Relaxed structures from a DFT study of an adlayer of CH3C on Ni-terminated δ-Ni2Si(100) (axes b < a < c)

They can include metastable forms and reference structures, such as a clean host or a free molecule. Learned potentials proposed many of the starting structures, and made any amorphous part.

A slab (C6H9Ni48Si24), relaxed in rev-vdW-DF2 with the first 32 atoms held:
87
Lattice="10.2355 0 0 -0.551 10.2207 0 0 0 25" pbc="T T F"
Ni 0.311 1.679 6
Ni 7.85 4.234 6
Ni 5.154 6.789 6
Ni 2.457 9.344 6
Ni 4.737 0.949 6.646
Ni 2.041 3.504 6.646
Ni 9.58 6.059 6.646
Ni 6.883 8.614 6.646
Si 9.008 0.055 6.872
Si 6.311 2.61 6.872
Si 3.615 5.165 6.872
Si 0.918 7.72 6.872
Si 2.542 1.332 7.232
Si -0.155 3.887 7.232
Si 7.384 6.443 7.232
Si 4.687 8.998 7.232
Ni 8.507 2.226 7.459
Ni 5.81 4.782 7.459
Ni 3.114 7.337 7.459
Ni 0.417 9.892 7.459
Ni 6.777 0.401 8.104
Ni 4.081 2.956 8.104
Ni 1.384 5.511 8.104
Ni 8.923 8.067 8.104
Ni 0.762 2.154 8.508
Ni 8.3 4.709 8.508
Ni 5.604 7.264 8.508
Ni 2.907 9.819 8.508
Ni 9.268 0.329 9.154
Ni 6.571 2.884 9.154
Ni 3.874 5.439 9.154
Ni 1.178 7.994 9.154
Si 7.147 8.893 9.299
Si 4.996 1.238 9.366
Si 2.304 3.782 9.387
Si 9.854 6.333 9.366
Si 8.743 2.476 9.762
Si 6.03 5.041 9.768
Si 3.36 7.57 9.768
Si 0.654 10.141 9.762
Ni 2.79 1.581 9.949
Ni 0.081 4.149 9.949
Ni 7.634 6.698 9.873
Ni 4.929 9.261 9.873
Ni 7.176 0.874 10.578
Ni 4.539 3.395 10.553
Ni 1.797 5.993 10.553
Ni 9.373 8.491 10.578
Ni 0.362 1.733 11.015
Ni 7.827 4.25 11.072
Ni 5.21 6.849 11.071
Ni 2.474 9.322 11.072
Ni 6.889 8.621 11.531
Ni 4.697 0.891 11.634
Ni 2.025 3.488 11.624
Ni 9.524 6.015 11.634
Si 6.327 2.639 12.129
Si 7.337 6.419 12.126
Si 0.946 7.737 12.131
Si 4.666 8.95 12.127
Si 2.475 1.294 12.241
Ni 8.518 2.17 12.216
Si -0.189 3.818 12.241
Ni 0.36 9.9 12.216
Si 8.382 10.196 12.183
Ni 5.716 4.815 12.269
Ni 3.152 7.245 12.27
Si 3.388 4.926 12.636
Ni 6.72 0.312 12.94
Ni 8.836 8.004 12.939
Ni 4.038 2.788 12.969
Ni 1.218 5.46 12.969
C 4.647 6.255 13.052
C 5.435 1.649 13.486
C 0.004 6.793 13.487
C 5.075 6.707 14.442
H 5.835 7.507 14.382
H 6.505 0.186 14.778
C 5.692 1.01 14.818
C 9.586 7.013 14.818
H 8.721 7.781 14.778
H 5.512 5.874 15.02
H 4.221 7.101 15.019
H 4.8 0.502 15.215
H 9.126 6.095 15.213
H 6.083 1.731 15.551
H 0.05 7.44 15.553

A slab (C6H9Ni48Si24), relaxed in rev-vdW-DF2 with the first 32 atoms held:
87
Lattice="10.2355 0 0 -0.551 10.2207 0 0 0 25" pbc="T T F"
Ni 0.311 1.679 6
Ni 7.85 4.234 6
Ni 5.154 6.789 6
Ni 2.457 9.344 6
Ni 4.737 0.949 6.646
Ni 2.041 3.504 6.646
Ni 9.58 6.059 6.646
Ni 6.883 8.614 6.646
Si 9.008 0.055 6.872
Si 6.311 2.61 6.872
Si 3.615 5.165 6.872
Si 0.918 7.72 6.872
Si 2.542 1.332 7.232
Si -0.155 3.887 7.232
Si 7.384 6.443 7.232
Si 4.687 8.998 7.232
Ni 8.507 2.226 7.459
Ni 5.81 4.782 7.459
Ni 3.114 7.337 7.459
Ni 0.417 9.892 7.459
Ni 6.777 0.401 8.104
Ni 4.081 2.956 8.104
Ni 1.384 5.511 8.104
Ni 8.923 8.067 8.104
Ni 0.762 2.154 8.508
Ni 8.3 4.709 8.508
Ni 5.604 7.264 8.508
Ni 2.907 9.819 8.508
Ni 9.268 0.329 9.154
Ni 6.571 2.884 9.154
Ni 3.874 5.439 9.154
Ni 1.178 7.994 9.154
Si 7.132 8.884 9.298
Si 5.005 1.233 9.377
Si 2.291 3.788 9.406
Si 9.847 6.323 9.382
Si 8.741 2.489 9.733
Si 3.368 7.618 9.737
Si 6.057 5.005 9.78
Si 0.666 10.152 9.755
Ni 2.786 1.597 9.915
Ni 7.633 6.68 9.908
Ni 0.084 4.153 9.967
Ni 4.938 9.279 9.957
Ni 7.234 0.908 10.572
Ni 4.447 3.425 10.573
Ni 1.834 5.998 10.556
Ni 9.387 8.468 10.556
Ni 0.278 1.726 11.017
Ni 5.198 6.833 11.009
Ni 7.865 4.141 11.097
Ni 2.554 9.457 11.054
Ni 6.867 8.589 11.519
Ni 4.856 0.995 11.645
Ni 1.938 3.439 11.702
Ni 9.486 5.988 11.687
Si 0.943 7.75 12.024
Si 8.44 10.189 11.979
Si 3.584 5.203 12.053
Si 2.597 1.263 12.196
Ni 5.766 4.756 12.192
Si 7.277 6.42 12.198
Ni 3.144 7.39 12.172
Ni 0.42 9.915 12.184
Si 9.982 3.811 12.262
Si 4.741 9.015 12.295
Ni 8.522 2.117 12.477
Si 6.235 2.595 12.566
Ni 3.986 2.943 12.943
Ni 8.823 8.045 12.911
Ni 6.937 0.284 13.007
Ni 1.262 5.446 13.005
C 2.678 4.27 13.445
C 0.019 6.828 13.4
C 7.271 1.925 13.922
H 8.783 7.836 14.732
H 3.717 2.88 14.818
C 2.91 3.703 14.814
C 9.664 7.077 14.754
H 2.01 3.211 15.214
H 9.223 6.169 15.193
C 7.551 2.155 15.366
H 0.153 7.53 15.447
H 3.28 4.461 15.521
H 7.801 3.215 15.555
H 8.394 1.542 15.726
H 6.669 1.909 15.984

A slab (C8H12Ni48Si24), relaxed in rev-vdW-DF2 with the first 32 atoms held:
92
Lattice="10.2355 0 0 -0.551 10.2207 0 0 0 25" pbc="T T F"
Ni 0.311 1.679 6
Ni 7.85 4.234 6
Ni 5.154 6.789 6
Ni 2.457 9.344 6
Ni 4.737 0.949 6.646
Ni 2.041 3.504 6.646
Ni 9.58 6.059 6.646
Ni 6.883 8.614 6.646
Si 9.008 0.055 6.872
Si 6.311 2.61 6.872
Si 3.615 5.165 6.872
Si 0.918 7.72 6.872
Si 2.542 1.332 7.232
Si -0.155 3.887 7.232
Si 7.384 6.443 7.232
Si 4.687 8.998 7.232
Ni 8.507 2.226 7.459
Ni 5.81 4.782 7.459
Ni 3.114 7.337 7.459
Ni 0.417 9.892 7.459
Ni 6.777 0.401 8.104
Ni 4.081 2.956 8.104
Ni 1.384 5.511 8.104
Ni 8.923 8.067 8.104
Ni 0.762 2.154 8.508
Ni 8.3 4.709 8.508
Ni 5.604 7.264 8.508
Ni 2.907 9.819 8.508
Ni 9.268 0.329 9.154
Ni 6.571 2.884 9.154
Ni 3.874 5.439 9.154
Ni 1.178 7.994 9.154
Si 5.001 1.236 9.336
Si 9.844 6.346 9.336
Si 2.313 3.788 9.35
Si 7.156 8.898 9.35
Si 8.729 2.479 9.773
Si 6.06 5.022 9.766
Si 3.335 7.589 9.773
Si 0.666 10.133 9.766
Ni 2.783 1.597 9.907
Ni 0.093 4.145 9.874
Ni 7.626 6.707 9.907
Ni 4.935 9.256 9.874
Ni 7.213 0.838 10.595
Ni 4.505 3.441 10.556
Ni 1.82 5.949 10.595
Ni 9.347 8.552 10.556
Ni 0.292 1.64 11.089
Ni 7.904 4.294 11.07
Ni 5.134 6.75 11.089
Ni 2.511 9.404 11.07
Ni 4.723 0.932 11.565
Ni 1.998 3.462 11.594
Ni 9.565 6.042 11.565
Ni 6.841 8.572 11.594
Si 9.029 0.062 12.135
Si -0.191 3.82 12.121
Si 3.636 5.172 12.135
Si 4.651 8.931 12.121
Si 2.488 1.295 12.176
Si 7.33 6.405 12.176
Ni 8.422 2.247 12.253
Ni 5.845 4.689 12.278
Ni 3.029 7.358 12.253
Ni 0.452 9.8 12.278
Si 6.097 2.385 12.501
Si 0.704 7.495 12.501
Ni 6.68 0.243 12.981
Ni 3.916 2.861 12.95
C 7.34 3.676 13.046
Ni 1.287 5.354 12.981
Ni 8.758 7.971 12.95
C 1.947 8.787 13.046
C 2.756 4.207 13.507
C 7.598 9.317 13.507
H 8.508 4.895 14.421
H 3.114 10.006 14.421
C 7.75 4.092 14.451
C 2.357 9.202 14.451
H 6.6 0.075 14.784
C 2.105 4.443 14.834
H 1.207 5.185 14.785
C 6.947 9.553 14.834
H 8.18 3.245 15.013
H 6.89 4.473 15.026
H 2.787 8.355 15.013
H 1.497 9.583 15.026
H 1.675 3.526 15.264
H 6.517 8.636 15.263
H 2.789 4.921 15.552
H 7.632 10.031 15.552

A slab (C8H12Ni48Si24), relaxed in rev-vdW-DF2 with the first 32 atoms held:
92
Lattice="10.2355 0 0 -0.551 10.2207 0 0 0 25" pbc="T T F"
Ni 0.311 1.679 6
Ni 7.85 4.234 6
Ni 5.154 6.789 6
Ni 2.457 9.344 6
Ni 4.737 0.949 6.646
Ni 2.041 3.504 6.646
Ni 9.58 6.059 6.646
Ni 6.883 8.614 6.646
Si 9.008 0.055 6.872
Si 6.311 2.61 6.872
Si 3.615 5.165 6.872
Si 0.918 7.72 6.872
Si 2.542 1.332 7.232
Si -0.155 3.887 7.232
Si 7.384 6.443 7.232
Si 4.687 8.998 7.232
Ni 8.507 2.226 7.459
Ni 5.81 4.782 7.459
Ni 3.114 7.337 7.459
Ni 0.417 9.892 7.459
Ni 6.777 0.401 8.104
Ni 4.081 2.956 8.104
Ni 1.384 5.511 8.104
Ni 8.923 8.067 8.104
Ni 0.762 2.154 8.508
Ni 8.3 4.709 8.508
Ni 5.604 7.264 8.508
Ni 2.907 9.819 8.508
Ni 9.268 0.329 9.154
Ni 6.571 2.884 9.154
Ni 3.874 5.439 9.154
Ni 1.178 7.994 9.154
Si 5.004 1.237 9.349
Si 9.853 6.341 9.349
Si 7.15 8.896 9.316
Si 2.312 3.79 9.37
Si 8.754 2.465 9.77
Si 6.031 5.037 9.774
Si 3.357 7.571 9.774
Si 0.641 10.151 9.77
Ni 2.79 1.588 9.913
Ni 0.087 4.149 9.913
Ni 7.633 6.699 9.87
Ni 4.93 9.261 9.87
Ni 4.547 3.38 10.546
Ni 1.782 6 10.545
Ni 7.203 0.858 10.596
Ni 9.356 8.516 10.596
Ni 0.391 1.763 11.072
Ni 7.815 4.202 11.089
Ni 5.192 6.829 11.077
Ni 2.427 9.308 11.088
Ni 6.848 8.577 11.545
Ni 4.698 0.897 11.591
Ni 2.058 3.522 11.596
Ni 9.53 6.017 11.592
Si 6.325 2.621 12.14
Si 7.33 6.361 12.115
Si 0.928 7.735 12.139
Si 4.608 8.939 12.113
Si 2.519 1.287 12.183
Si -0.199 3.862 12.184
Ni 8.549 2.151 12.253
Ni 5.695 4.793 12.274
Ni 3.131 7.222 12.273
Ni 0.339 9.93 12.253
Si 8.251 10.058 12.391
Si 3.378 4.914 12.725
Ni 6.629 0.27 12.959
C 10.011 1.113 13.04
Ni 4.023 2.775 12.969
Ni 1.207 5.444 12.968
Ni 8.801 7.912 12.959
C 4.645 6.253 13.06
C 5.422 1.673 13.512
C 0.033 6.782 13.511
C 5.09 6.725 14.441
H 5.845 7.529 14.362
C 0.145 1.503 14.462
H 0.904 2.305 14.471
H 6.485 0.167 14.771
C 5.695 1.021 14.832
C 9.605 7.02 14.833
H 8.711 7.764 14.774
H 0.562 0.647 15.02
H 9.504 1.872 15.021
H 5.537 5.901 15.021
H 4.242 7.121 15.023
H 4.803 0.539 15.26
H 9.171 6.104 15.261
H 6.135 1.726 15.556
H 0.051 7.496 15.555

A slab (C8H12Ni48Si24), relaxed in rev-vdW-DF2 with the first 32 atoms held:
92
Lattice="10.2355 0 0 -0.551 10.2207 0 0 0 25" pbc="T T F"
Ni 0.311 1.679 6
Ni 7.85 4.234 6
Ni 5.154 6.789 6
Ni 2.457 9.344 6
Ni 4.737 0.949 6.646
Ni 2.041 3.504 6.646
Ni 9.58 6.059 6.646
Ni 6.883 8.614 6.646
Si 9.008 0.055 6.872
Si 6.311 2.61 6.872
Si 3.615 5.165 6.872
Si 0.918 7.72 6.872
Si 2.542 1.332 7.232
Si -0.155 3.887 7.232
Si 7.384 6.443 7.232
Si 4.687 8.998 7.232
Ni 8.507 2.226 7.459
Ni 5.81 4.782 7.459
Ni 3.114 7.337 7.459
Ni 0.417 9.892 7.459
Ni 6.777 0.401 8.104
Ni 4.081 2.956 8.104
Ni 1.384 5.511 8.104
Ni 8.923 8.067 8.104
Ni 0.762 2.154 8.508
Ni 8.3 4.709 8.508
Ni 5.604 7.264 8.508
Ni 2.907 9.819 8.508
Ni 9.268 0.329 9.154
Ni 6.571 2.884 9.154
Ni 3.874 5.439 9.154
Ni 1.178 7.994 9.154
Si 2.298 3.771 9.316
Si 4.995 1.231 9.365
Si 9.849 6.343 9.396
Si 7.153 8.902 9.365
Si 0.651 10.14 9.747
Si 8.745 2.469 9.772
Si 6.043 5.066 9.752
Si 3.375 7.579 9.76
Ni 2.782 1.579 9.912
Ni 0.083 4.147 9.911
Ni 7.649 6.72 9.929
Ni 4.932 9.266 9.909
Ni 7.146 0.896 10.545
Ni 4.51 3.434 10.59
Ni 1.835 5.948 10.591
Ni 9.411 8.506 10.574
Ni 0.3 1.636 11.042
Ni 7.845 4.279 11.035
Ni 5.29 6.935 11.084
Ni 2.444 9.319 11.063
Ni 4.655 0.899 11.63
Ni 1.977 3.411 11.55
Ni 6.991 8.71 11.621
Ni 9.539 5.976 11.682
Si 6.276 2.661 12.064
Si 0.973 7.662 12.079
Si 2.44 1.249 12.189
Ni 8.442 2.199 12.211
Si -0.199 3.746 12.183
Ni 5.784 4.867 12.221
Si 3.449 4.958 12.241
Si 7.394 6.49 12.217
Ni 3.195 7.287 12.237
Si 4.718 8.992 12.192
Ni 0.373 9.829 12.351
Si 8.889 0.063 12.574
Ni 3.954 2.83 12.949
Ni 6.635 0.411 12.958
Ni 1.308 5.337 12.952
C 4.628 6.218 13.008
Ni 9.011 7.965 13.03
C 5.421 1.708 13.487
C 0.082 6.709 13.493
C 9.451 9.651 13.879
C 4.947 6.563 14.454
H 5.712 7.358 14.509
C 4.83 1.982 14.836
H 3.935 2.719 14.796
H 1.123 5.234 14.799
C 0.324 6.069 14.827
H 5.338 5.689 15.002
H 4.054 6.926 14.991
H 9.656 5.581 15.225
H 4.418 1.076 15.305
C -0.344 9.883 15.279
H 0.436 0.732 15.443
H 5.549 2.471 15.512
H 0.568 9.308 15.52
H 0.719 6.794 15.558
H 9.11 9.594 16.003

A slab (C8H12Ni48Si24), relaxed in rev-vdW-DF2 with the first 32 atoms held:
92
Lattice="10.2355 0 0 -0.551 10.2207 0 0 0 25" pbc="T T F"
Ni 0.311 1.679 6
Ni 7.85 4.234 6
Ni 5.154 6.789 6
Ni 2.457 9.344 6
Ni 4.737 0.949 6.646
Ni 2.041 3.504 6.646
Ni 9.58 6.059 6.646
Ni 6.883 8.614 6.646
Si 9.008 0.055 6.872
Si 6.311 2.61 6.872
Si 3.615 5.165 6.872
Si 0.918 7.72 6.872
Si 2.542 1.332 7.232
Si -0.155 3.887 7.232
Si 7.384 6.443 7.232
Si 4.687 8.998 7.232
Ni 8.507 2.226 7.459
Ni 5.81 4.782 7.459
Ni 3.114 7.337 7.459
Ni 0.417 9.892 7.459
Ni 6.777 0.401 8.104
Ni 4.081 2.956 8.104
Ni 1.384 5.511 8.104
Ni 8.923 8.067 8.104
Ni 0.762 2.154 8.508
Ni 8.3 4.709 8.508
Ni 5.604 7.264 8.508
Ni 2.907 9.819 8.508
Ni 9.268 0.329 9.154
Ni 6.571 2.884 9.154
Ni 3.874 5.439 9.154
Ni 1.178 7.994 9.154
Si 2.288 3.777 9.325
Si 5.004 1.234 9.399
Si 9.853 6.329 9.365
Si 7.157 8.908 9.375
Si 8.742 2.469 9.748
Si 6.037 5.052 9.761
Si 3.386 7.591 9.751
Si 0.638 10.131 9.777
Ni 2.784 1.579 9.911
Ni 0.074 4.141 9.939
Ni 7.636 6.705 9.877
Ni 4.95 9.277 9.932
Ni 7.181 0.909 10.574
Ni 4.489 3.423 10.588
Ni 1.841 5.994 10.558
Ni 9.387 8.438 10.581
Ni 0.285 1.672 11.03
Ni 2.498 9.337 11.042
Ni 7.837 4.219 11.059
Ni 5.291 6.937 11.089
Ni 1.953 3.439 11.556
Ni 9.546 5.971 11.625
Ni 6.98 8.733 11.64
Ni 4.65 0.906 11.689
Si 6.258 2.658 12.079
Si 7.381 6.457 12.137
Si 0.975 7.672 12.122
Si 2.4 1.28 12.187
Si 10.02 3.782 12.245
Ni 5.758 4.852 12.222
Si 3.414 4.996 12.235
Ni 3.199 7.316 12.233
Si 4.738 9.015 12.22
Ni 0.382 9.824 12.206
Ni 8.461 2.17 12.33
Si 8.468 10.144 12.663
Ni 1.254 5.378 12.943
Ni 6.67 0.499 13.032
Ni 3.908 2.882 12.957
C 4.628 6.237 12.992
Ni 8.934 7.922 12.973
C 5.339 1.729 13.494
C 0.092 6.714 13.519
C 8.324 1.063 13.897
C 4.971 6.569 14.435
H 5.72 7.38 14.482
C 4.682 1.934 14.825
H 3.803 2.686 14.794
H 8.819 7.685 14.828
C 9.692 6.929 14.859
H 5.389 5.695 14.964
H 4.082 6.906 14.995
H 4.239 1.006 15.218
C 8.49 1.58 15.281
H 9.248 6.004 15.258
H 9.539 1.881 15.457
H 7.859 2.468 15.466
H 5.379 2.366 15.562
H 0.163 7.361 15.586
H 8.229 0.817 16.036

A slab (C12H18Ni48Si24), relaxed in rev-vdW-DF2 with the first 32 atoms held:
102
Lattice="10.2355 0 0 -0.551 10.2207 0 0 0 25" pbc="T T F"
Ni 0.311 1.679 6
Ni 7.85 4.234 6
Ni 5.154 6.789 6
Ni 2.457 9.344 6
Ni 4.737 0.949 6.646
Ni 2.041 3.504 6.646
Ni 9.58 6.059 6.646
Ni 6.883 8.614 6.646
Si 9.008 0.055 6.872
Si 6.311 2.61 6.872
Si 3.615 5.165 6.872
Si 0.918 7.72 6.872
Si 2.542 1.332 7.232
Si -0.155 3.887 7.232
Si 7.384 6.443 7.232
Si 4.687 8.998 7.232
Ni 8.507 2.226 7.459
Ni 5.81 4.782 7.459
Ni 3.114 7.337 7.459
Ni 0.417 9.892 7.459
Ni 6.777 0.401 8.104
Ni 4.081 2.956 8.104
Ni 1.384 5.511 8.104
Ni 8.923 8.067 8.104
Ni 0.762 2.154 8.508
Ni 8.3 4.709 8.508
Ni 5.604 7.264 8.508
Ni 2.907 9.819 8.508
Ni 9.268 0.329 9.154
Ni 6.571 2.884 9.154
Ni 3.874 5.439 9.154
Ni 1.178 7.994 9.154
Si 4.986 1.228 9.387
Si 2.297 3.764 9.393
Si 9.837 6.329 9.416
Si 7.153 8.9 9.46
Si 8.752 2.479 9.749
Si 6.077 5.067 9.729
Si 3.358 7.605 9.741
Si 0.635 10.132 9.766
Ni 4.914 9.27 9.908
Ni 2.772 1.567 9.99
Ni 0.117 4.156 9.999
Ni 7.644 6.731 9.989
Ni 4.545 3.37 10.489
Ni 7.133 0.826 10.557
Ni 1.794 6.055 10.579
Ni 9.353 8.473 10.575
Ni 0.347 1.692 11.015
Ni 7.953 4.338 10.998
Ni 5.245 6.946 10.971
Ni 2.418 9.293 11.086
Ni 4.584 0.927 11.706
Ni 1.981 3.467 11.717
Si 3.638 5.178 11.742
Ni 9.655 6.107 11.761
Ni 6.943 8.713 11.825
Si 6.301 2.696 12.039
Ni 8.445 2.208 12.097
Ni 5.796 4.833 12.09
Si 4.704 9.009 12.196
Si 2.369 1.167 12.299
Si 10.006 3.77 12.298
Si 7.41 6.346 12.271
Ni 0.253 9.841 12.276
Ni 3.29 7.289 12.402
Si 1.031 7.735 12.376
Si 8.84 0.164 12.742
Ni 4.08 3.146 12.911
Ni 6.612 0.532 12.957
Ni 1.662 5.534 13.032
Ni 9.086 8.107 13.096
C 5.298 1.848 13.465
C 2.447 2.525 13.511
C -0.114 5.11 13.524
C 7.32 7.651 13.53
C 2.017 7.173 13.847
C 9.444 9.732 13.963
H 5.538 7.589 14.733
H 8.391 5.054 14.823
C 9.465 5.323 14.849
C 6.625 7.777 14.839
H 6.275 0.506 14.921
C 5.483 1.32 14.859
H 0.775 2.582 14.863
C 1.87 2.744 14.868
H 4.556 0.856 15.236
H 9.539 6.372 15.187
H 2.056 3.761 15.251
C 2.354 7.469 15.263
H 6.757 8.777 15.288
H 2.676 8.519 15.393
H 0.795 9.808 15.432
C -0.299 9.913 15.357
H 2.301 2.019 15.583
H 5.816 2.107 15.554
H 9.944 4.689 15.618
H 3.174 6.825 15.626
H 7.02 7.035 15.558
H -0.021 0.683 15.758
H 1.483 7.3 15.923
H 9.491 9.155 16.027

A slab (C12H18Ni48Si24), relaxed in rev-vdW-DF2 with the first 32 atoms held:
102
Lattice="10.2355 0 0 -0.551 10.2207 0 0 0 25" pbc="T T F"
Ni 0.311 1.679 6
Ni 7.85 4.234 6
Ni 5.154 6.789 6
Ni 2.457 9.344 6
Ni 4.737 0.949 6.646
Ni 2.041 3.504 6.646
Ni 9.58 6.059 6.646
Ni 6.883 8.614 6.646
Si 9.008 0.055 6.872
Si 6.311 2.61 6.872
Si 3.615 5.165 6.872
Si 0.918 7.72 6.872
Si 2.542 1.332 7.232
Si -0.155 3.887 7.232
Si 7.384 6.443 7.232
Si 4.687 8.998 7.232
Ni 8.507 2.226 7.459
Ni 5.81 4.782 7.459
Ni 3.114 7.337 7.459
Ni 0.417 9.892 7.459
Ni 6.777 0.401 8.104
Ni 4.081 2.956 8.104
Ni 1.384 5.511 8.104
Ni 8.923 8.067 8.104
Ni 0.762 2.154 8.508
Ni 8.3 4.709 8.508
Ni 5.604 7.264 8.508
Ni 2.907 9.819 8.508
Ni 9.268 0.329 9.154
Ni 6.571 2.884 9.154
Ni 3.874 5.439 9.154
Ni 1.178 7.994 9.154
Si 4.988 1.231 9.406
Si 2.303 3.778 9.385
Si 9.825 6.318 9.375
Si 7.148 8.888 9.415
Si 8.763 2.474 9.748
Si 6.059 5.075 9.744
Si 3.374 7.599 9.727
Si 0.657 10.166 9.727
Ni 2.787 1.607 9.938
Ni 4.927 9.254 9.908
Ni 0.11 4.143 9.974
Ni 7.645 6.73 10.019
Ni 7.109 0.82 10.531
Ni 1.905 5.939 10.546
Ni 4.508 3.425 10.558
Ni 9.325 8.624 10.646
Ni 7.912 4.289 11.002
Ni 2.504 9.426 10.958
Ni 0.375 1.645 11.061
Ni 5.161 6.912 11.075
Ni 4.642 0.933 11.735
Ni 1.97 3.528 11.728
Ni 9.584 6.023 11.684
Si 0.971 7.751 11.668
Ni 6.979 8.637 11.76
Si 6.327 2.684 12.013
Ni 8.451 2.114 12.065
Ni 5.801 4.819 12.144
Si 3.638 5.249 12.123
Si 2.475 1.355 12.23
Si 4.726 8.974 12.194
Si 9.962 3.699 12.258
Si 7.405 6.372 12.31
Ni 3.074 7.429 12.355
Ni 0.522 9.881 12.392
Si 8.437 10.219 12.472
Ni 6.719 0.432 12.917
Ni 4.036 2.983 13.014
Ni 1.398 5.705 13.029
C 5.433 1.764 13.417
Ni 9.639 7.942 13.357
C 2.64 4.315 13.473
C -0.271 5.021 13.519
C 7.697 7.702 13.529
C 1.435 7.524 13.609
C 9.533 9.761 13.887
H 8.193 4.78 14.738
H 5.879 7.736 14.722
C 5.66 1.29 14.829
C 9.258 5.074 14.832
C 6.967 7.915 14.824
H 6.461 0.486 14.88
C 2.648 3.806 14.893
C 1.956 8.015 14.932
H 2.224 9.085 14.882
H -0.052 1.291 15.121
H 3.396 2.993 15.073
C 0.023 0.191 15.219
H 1.668 3.376 15.157
H 2.86 7.453 15.229
H 7.105 8.935 15.22
H 4.758 0.828 15.263
H 9.302 6.069 15.305
H 6.023 2.1 15.483
H 9.728 4.352 15.527
H 2.894 4.616 15.601
H 7.346 7.218 15.594
H 1.204 7.889 15.733
H 0.435 10.175 15.699
H 8.911 10.092 15.917

A slab (C12H18Ni48Si24), relaxed in rev-vdW-DF2 with the first 32 atoms held:
102
Lattice="10.2355 0 0 -0.551 10.2207 0 0 0 25" pbc="T T F"
Ni 0.311 1.679 6
Ni 7.85 4.234 6
Ni 5.154 6.789 6
Ni 2.457 9.344 6
Ni 4.737 0.949 6.646
Ni 2.041 3.504 6.646
Ni 9.58 6.059 6.646
Ni 6.883 8.614 6.646
Si 9.008 0.055 6.872
Si 6.311 2.61 6.872
Si 3.615 5.165 6.872
Si 0.918 7.72 6.872
Si 2.542 1.332 7.232
Si -0.155 3.887 7.232
Si 7.384 6.443 7.232
Si 4.687 8.998 7.232
Ni 8.507 2.226 7.459
Ni 5.81 4.782 7.459
Ni 3.114 7.337 7.459
Ni 0.417 9.892 7.459
Ni 6.777 0.401 8.104
Ni 4.081 2.956 8.104
Ni 1.384 5.511 8.104
Ni 8.923 8.067 8.104
Ni 0.762 2.154 8.508
Ni 8.3 4.709 8.508
Ni 5.604 7.264 8.508
Ni 2.907 9.819 8.508
Ni 9.268 0.329 9.154
Ni 6.571 2.884 9.154
Ni 3.874 5.439 9.154
Ni 1.178 7.994 9.154
Si 4.992 1.221 9.404
Si 9.834 6.332 9.404
Si 2.299 3.776 9.484
Si 7.141 8.886 9.483
Si 8.766 2.466 9.736
Si 3.373 7.577 9.736
Si 6.028 5.07 9.751
Si 0.635 10.181 9.751
Ni 2.808 1.603 9.992
Ni 0.071 4.148 9.991
Ni 7.65 6.713 9.992
Ni 4.913 9.259 9.991
Ni 7.161 0.808 10.508
Ni 4.508 3.403 10.542
Ni 1.767 5.919 10.508
Ni 9.35 8.514 10.542
Ni 0.463 1.789 11.016
Ni 7.858 4.306 10.987
Ni 5.306 6.899 11.016
Ni 2.465 9.416 10.987
Ni 4.665 0.951 11.733
Ni 9.507 6.061 11.733
Si 6.351 2.672 11.865
Ni 2.077 3.695 11.878
Si 0.958 7.782 11.865
Ni 6.919 8.805 11.878
Ni 8.528 2.152 12.047
Ni 3.135 7.261 12.047
Si 2.463 1.271 12.299
Si -0.201 3.752 12.29
Ni 5.733 4.801 12.299
Si 7.305 6.381 12.299
Si 4.641 8.862 12.291
Ni 0.341 9.911 12.298
Si 8.915 0.198 12.958
Ni 6.722 0.716 12.981
Ni 4.282 3.029 12.999
Si 3.521 5.308 12.961
Ni 1.328 5.827 12.982
Ni 9.126 8.139 12.999
C 2.522 2.608 13.531
C 9.953 5.085 13.515
C 7.365 7.719 13.531
C 4.56 10.196 13.514
C 4.79 4.551 13.994
C 9.632 9.662 13.993
C 4.445 0.08 14.845
H 8.198 4.992 14.75
C 9.284 5.186 14.844
H 2.808 10.106 14.754
H 0.82 2.535 14.854
C 1.898 2.793 14.874
H 5.664 7.646 14.855
C 6.742 7.904 14.874
H 1.985 3.832 15.235
H 6.83 8.942 15.236
H 4.572 1.07 15.312
H 9.409 6.175 15.314
H 6.205 3.738 15.401
C 5.375 4.465 15.358
H 0.811 8.852 15.402
C -0.019 9.578 15.357
H 9.686 4.421 15.533
H 4.298 9.536 15.534
H 2.38 2.132 15.617
H 7.224 7.243 15.617
H 0.914 0.333 15.703
H 5.758 5.439 15.704
H 4.607 4.139 16.083
H 9.448 9.253 16.083
